Relaxed structures from a DFT study of the aqueous equilibrium [Mn(NH3)(H2O)5]³⁺ ⇌ [Mn(NH3)(OH)(H2O)4]²⁺ + H⁺

They can include metastable forms and fragments. Learned potentials proposed many of the starting structures.

A dissolved species (13 H, 1 Mn, 1 N and 5 O atoms, charge +3, quintet), relaxed in B3LYP-D4 in a continuum of water:
20
pbc="F F F"
Mn -0.018 0.003 -0.032
N 0.437 -1.707 0.853
H 1.412 -1.967 0.659
H -0.175 -2.462 0.519
H 0.317 -1.628 1.871
O -0.506 1.664 -0.955
O -0.511 -1.091 -1.776
O 1.924 0.198 -0.693
O 0.533 1.037 1.728
O -1.942 -0.202 0.659
H 2.064 0.285 -1.653
H -2.295 0.521 1.208
H 0.209 2.299 -1.15
H -0.7 -0.549 -2.562
H 0.455 2.006 1.69
H -2.628 -0.42 0.003
H 2.472 0.878 -0.262
H 0.08 -1.803 -2.077
H -1.263 2.172 -0.605
H 0.135 0.765 2.574

A dissolved species (13 H, 1 Mn, 1 N and 5 O atoms, charge +3, quintet), relaxed in B3LYP-D4 in a continuum of water:
20
pbc="F F F"
Mn 0.051 -0.049 -0.003
N -1.114 -0.407 1.554
H -0.565 -0.79 2.334
H -1.575 0.454 1.871
H -1.837 -1.095 1.307
O 0.438 -2.071 -0.119
O 1.244 0.287 -1.523
O 1.688 0.173 1.304
O -1.613 -0.316 -1.263
O -0.352 1.976 0.14
H 1.364 -2.357 -0.017
H 0.075 -2.553 -0.883
H 1.404 -0.444 -2.15
H 1.084 1.095 -2.048
H 2.513 0.475 0.884
H 1.593 0.696 2.12
H -1.463 -0.115 -2.203
H -2.464 0.096 -1.03
H -0.874 2.376 -0.578
H 0.404 2.569 0.303

A dissolved species (13 H, 1 Mn, 1 N and 5 O atoms, charge +3, quintet), relaxed in B3LYP-D4 in a continuum of water:
20
pbc="F F F"
Mn 0.035 0.022 0.058
N -1.566 -1.006 0.595
H -1.905 -1.589 -0.181
H -1.347 -1.619 1.391
H -2.322 -0.371 0.882
O 0.063 -0.941 -1.785
O -1.212 1.518 -0.71
O 1.246 -1.504 0.849
O 0.002 0.947 1.912
O 1.643 1.033 -0.419
H -2.019 1.276 -1.198
H 1.026 -2.435 0.67
H 1.792 1.886 0.031
H 0.856 -1.464 -1.997
H 0.772 0.808 2.491
H 2.197 -1.41 0.663
H -0.765 2.2 -1.243
H -0.194 1.901 1.928
H -0.142 -0.408 -2.573
H 1.84 1.158 -1.366

A dissolved species (13 H, 1 Mn, 1 N and 5 O atoms, charge +3, quintet), relaxed in B3LYP-D4 in a continuum of water:
20
pbc="F F F"
Mn 0.056 -0.028 0.031
N 0.024 -0.505 -1.888
H 0.471 -1.418 -2.035
H 0.538 0.194 -2.44
H -0.941 -0.552 -2.238
O 0.323 1.994 -0.481
O -0.194 -2.066 0.495
O 2.104 -0.292 0.008
O 0.123 0.38 1.946
O -2 0.24 0.022
H -2.331 1.138 0.201
H 0.272 2.62 0.263
H -0.384 -2.261 1.429
H 0.955 0.746 2.304
H 2.659 0.501 0.118
H -0.798 -2.623 -0.026
H -0.207 2.383 -1.199
H 2.47 -0.977 0.595
H -2.525 -0.37 0.57
H -0.613 0.895 2.327

A dissolved species (13 H, 1 Mn, 1 N and 5 O atoms, charge +3, quintet), relaxed in B3LYP-D4 in a continuum of water:
20
pbc="F F F"
Mn 0.048 -0.05 -0.005
N -1.099 -0.403 1.567
H -0.601 -0.997 2.242
H -1.362 0.474 2.033
H -1.958 -0.893 1.286
O 0.427 -2.072 -0.125
O 1.244 0.283 -1.523
O 1.682 0.175 1.307
O -1.609 -0.316 -1.28
O -0.365 1.972 0.127
H 1.345 -2.364 0.012
H 0.093 -2.545 -0.908
H 1.395 -0.446 -2.154
H 1.094 1.095 -2.043
H 2.505 0.483 0.889
H 1.586 0.688 2.128
H -1.464 -0.077 -2.212
H -2.474 0.059 -1.037
H -0.874 2.366 -0.603
H 0.387 2.566 0.298

A dissolved species with 12 outer waters (37 H, 1 Mn, 1 N and 17 O atoms, charge +3, quintet), relaxed in B3LYP-D4 in a continuum of water:
56
pbc="F F F"
Mn -0.592 -0.461 0.362
N -1.577 -0.639 2.112
H -2.045 -1.55 2.121
H -0.957 -0.604 2.927
H -2.3 0.088 2.241
O -0.474 -2.673 0.319
O 0.284 -0.423 -1.343
O 1.14 -0.29 1.305
O -2.374 -0.593 -0.509
O -0.768 1.766 0.419
H 0.423 -2.955 0.608
H -0.559 -3.034 -0.6
H 0.978 -1.13 -1.526
H 0.519 0.409 -1.883
H 1.863 0.177 0.781
H 1.13 0.126 2.232
H -2.337 -0.859 -1.473
H -2.911 0.253 -0.44
H -1.606 2.075 0.018
H -0.018 2.289 0.025
O -3.475 1.61 2.603
H -4.178 1.705 3.263
H -2.7 2.114 2.941
O -2.208 -1.413 -3.043
H -3.051 -1.624 -3.478
H -1.774 -0.768 -3.625
O 3.382 -0.033 -2.508
H 3.014 -0.942 -2.445
H 4.244 -0.118 -2.943
O 1.076 1.529 -2.819
H 1.198 2.259 -2.172
H 1.969 1.133 -2.916
O 3.062 0.961 0.012
H 3.28 0.591 -0.882
H 3.895 0.989 0.507
O -3.488 1.754 -0.097
H -4.263 2.125 -0.544
H -3.668 1.785 0.876
O 2.222 -2.891 0.866
H 2.134 -2.013 1.285
H 2.782 -3.424 1.451
O 1.99 -2.361 -1.853
H 1.255 -2.94 -2.154
H 2.207 -2.662 -0.943
O -0.933 2.594 3.038
H -0.743 3.539 3.143
H -0.826 2.402 2.075
O -0.522 -3.491 -2.289
H -0.844 -4.363 -2.563
H -1.14 -2.833 -2.682
O 1.384 3.033 -0.539
H 1.626 3.935 -0.279
H 2.117 2.44 -0.244
O 0.989 0.754 3.678
H 1.812 1.144 4.011
H 0.355 1.506 3.574

A dissolved species (12 H, 1 Mn, 1 N and 5 O atoms, charge +2, quintet), relaxed in B3LYP-D4 in a continuum of water:
19
pbc="F F F"
Mn -0.212 0.065 0.163
N 1.789 -0.309 -0.073
H 2.154 -0.904 0.679
H 2.344 0.553 -0.073
H 1.973 -0.79 -0.959
O -0.405 -1.918 0.911
O -1.946 0.438 0.496
O 0.268 0.801 2.101
O -0.565 -0.726 -1.789
O 0.126 1.963 -0.741
H 0.939 1.502 2.157
H -1.327 -2.198 1.045
H -0.936 -0.096 -2.431
H -0.691 2.458 -0.924
H -2.549 0.163 -0.215
H -0.504 1.135 2.59
H 0.659 2.018 -1.552
H 0.028 -2.646 0.433
H -1.145 -1.507 -1.819

A dissolved species (10 H, 1 Mn, 1 N and 4 O atoms, charge +2, quintet), relaxed in B3LYP-D4 in a continuum of water:
16
pbc="F F F"
Mn -0.011 -0.329 -0.057
N -0.859 0.179 -1.832
H -1.871 0.325 -1.741
H -0.452 1.06 -2.171
H -0.709 -0.525 -2.562
O 1.078 -1.528 -0.809
O 1.555 1.078 0.269
O -1.31 0.943 0.813
O -0.014 -1.371 1.69
H 0.693 -2.129 -1.471
H 2.469 0.754 0.21
H 1.515 1.649 1.055
H -1.349 1.864 0.498
H -1.344 0.983 1.785
H 0.672 -2.055 1.783
H -0.065 -0.897 2.539

A dissolved species (12 H, 1 Mn, 1 N and 5 O atoms, charge +2, quintet), relaxed in B3LYP-D4 in a continuum of water:
19
pbc="F F F"
Mn -0.277 0.168 -0.026
N 1.718 -0.277 -0.196
H 1.928 -1.207 0.181
H 2.302 0.398 0.31
H 2.027 -0.267 -1.174
O -0.582 -1.782 0.815
O -2.014 0.647 0.094
O 0.14 0.932 1.897
O -0.547 -0.641 -1.956
O 0.152 2.086 -0.901
H -0.648 1.104 2.44
H -0.887 -1.792 1.738
H -0.092 -1.466 -2.199
H 0.59 2.077 -1.769
H -2.578 -0.036 0.495
H 0.776 0.478 2.476
H 0.673 2.694 -0.349
H -1.202 -2.349 0.326
H -1.48 -0.766 -2.201

A dissolved species (12 H, 1 Mn, 1 N and 5 O atoms, charge +2, quintet), relaxed in B3LYP-D4 in a continuum of water:
19
pbc="F F F"
Mn 0.2 -0.232 -0.164
N -1.796 -0.603 -0.422
H -2.007 -0.79 -1.408
H -2.089 -1.428 0.111
H -2.38 0.184 -0.123
O 2.186 0.203 0.122
O 0.395 0.769 -2.156
O 0.073 -0.898 1.97
O 0.637 -1.852 -0.822
O -0.18 1.639 0.542
H 1.016 1.516 -2.186
H -0.622 2.262 -0.062
H 2.411 0.857 0.807
H 0.338 -2.595 -0.271
H 0.821 -0.624 2.527
H -0.641 1.701 1.397
H 2.78 -0.557 0.248
H -0.723 -0.647 2.468
H -0.418 1.094 -2.577

A dissolved species (12 H, 1 Mn, 1 N and 5 O atoms, charge +2, quintet), relaxed in B3LYP-D4 in a continuum of water:
19
pbc="F F F"
Mn 0.06 -0.012 0.193
N 0.037 -2.006 0.696
H 0.627 -2.563 0.069
H 0.378 -2.144 1.652
H -0.912 -2.393 0.648
O 0.084 1.949 -0.439
O -0.238 -0.583 -1.738
O 2.217 -0.051 -0.338
O 0.349 0.378 1.931
O -2.147 0.194 0.314
H 2.467 0.187 -1.246
H -2.474 0.679 1.09
H 0.902 2.447 -0.265
H -0.246 0.146 -2.383
H 0.369 1.337 2.09
H -2.603 0.584 -0.451
H 2.802 0.468 0.239
H -1.022 -1.125 -1.935
H -0.649 2.508 -0.127

A dissolved species (12 H, 1 Mn, 1 N and 5 O atoms, charge +2, quintet), relaxed in B3LYP-D4 in a continuum of water:
19
pbc="F F F"
Mn 0.008 -0.002 -0.197
N 0.568 1.909 -0.723
H -0.113 2.603 -0.398
H 1.477 2.159 -0.319
H 0.647 1.999 -1.74
O -0.602 -1.859 0.45
O -0.219 0.687 1.704
O -2.155 0.456 -0.428
O 0.219 -0.494 -1.92
O 2.058 -0.593 0.414
H -1.408 -2.213 0.035
H 0.062 -2.569 0.408
H 0.529 1.162 2.109
H -0.495 0.017 2.355
H -2.606 0.002 -1.159
H -2.732 0.346 0.345
H 0.066 -1.446 -2.048
H 2.18 -0.966 1.303
H 2.518 -1.199 -0.191

A dissolved species (12 H, 1 Mn, 1 N and 5 O atoms, charge +2, quintet), relaxed in B3LYP-D4 in a continuum of water:
19
pbc="F F F"
Mn -0.267 0.04 0.068
N 0.88 1.165 1.35
H 1.66 0.627 1.741
H 1.279 1.98 0.871
H 0.318 1.514 2.132
O 1.465 -0.744 -0.651
O -1.389 -1.108 -1.22
O -0.275 -1.761 1.374
O -1.74 0.778 0.802
O -0.16 1.488 -1.62
H -2.545 0.477 0.345
H -0.811 -1.685 2.18
H -1.344 -2.071 -1.085
H -0.563 2.356 -1.452
H 1.369 -1.536 -1.21
H -1.248 -0.953 -2.17
H 0.719 1.674 -1.991
H 2.063 -0.143 -1.128
H 0.59 -2.097 1.663

A dissolved species with 12 outer waters (36 H, 1 Mn, 1 N and 17 O atoms, charge +2, quintet), relaxed in B3LYP-D4 in a continuum of water:
55
pbc="F F F"
Mn -0.477 -1.007 -0.242
N -2.478 -1.514 -0.281
H -2.726 -2.088 -1.091
H -2.722 -2.044 0.56
H -3.064 -0.674 -0.299
O 1.478 -0.408 -0.241
O -0.707 -0.28 -2.377
O -0.433 -1.709 1.855
O -0.019 -2.682 -0.885
O -0.996 0.779 0.366
H 0.144 -0.379 -2.892
H -0.606 1.566 -0.132
H 1.874 0.045 0.566
H -0.556 -2.932 -1.672
H 0.13 -1.264 2.535
H -0.983 1.006 1.351
H 2.103 -1.097 -0.577
H -0.209 -2.669 1.872
H -0.972 0.648 -2.469
O 1.627 -0.604 -3.683
H 2.009 0.236 -3.354
H 2.052 -1.291 -3.125
O 0.023 -4.358 1.249
H 0.917 -4.706 1.382
H 0.049 -3.9 0.372
O -1.768 4.136 -2.491
H -1.608 3.963 -3.433
H -2.676 3.829 -2.34
O 1.011 3.208 1.736
H 0.275 2.785 2.23
H 0.678 3.245 0.812
O 0.025 2.856 -0.856
H -0.607 3.319 -1.458
H 0.786 2.558 -1.406
O 1.004 -0.298 3.663
H 1.408 -0.633 4.477
H 1.722 0.116 3.126
O -0.905 1.519 2.873
H -0.343 0.881 3.365
H -1.77 1.579 3.347
O -1.679 -2.834 -3.156
H -1.326 -3.183 -3.989
H -1.502 -1.873 -3.184
O 2.176 1.639 -2.071
H 3.046 2.015 -1.869
H 2.027 0.943 -1.395
O 2.519 -2.406 -1.694
H 3.155 -3.119 -1.535
H 1.624 -2.752 -1.445
O 2.482 0.95 1.778
H 3.437 1.114 1.743
H 2.035 1.843 1.743
O -3.333 1.66 4.143
H -4.024 2.034 3.573
H -3.326 2.236 4.924
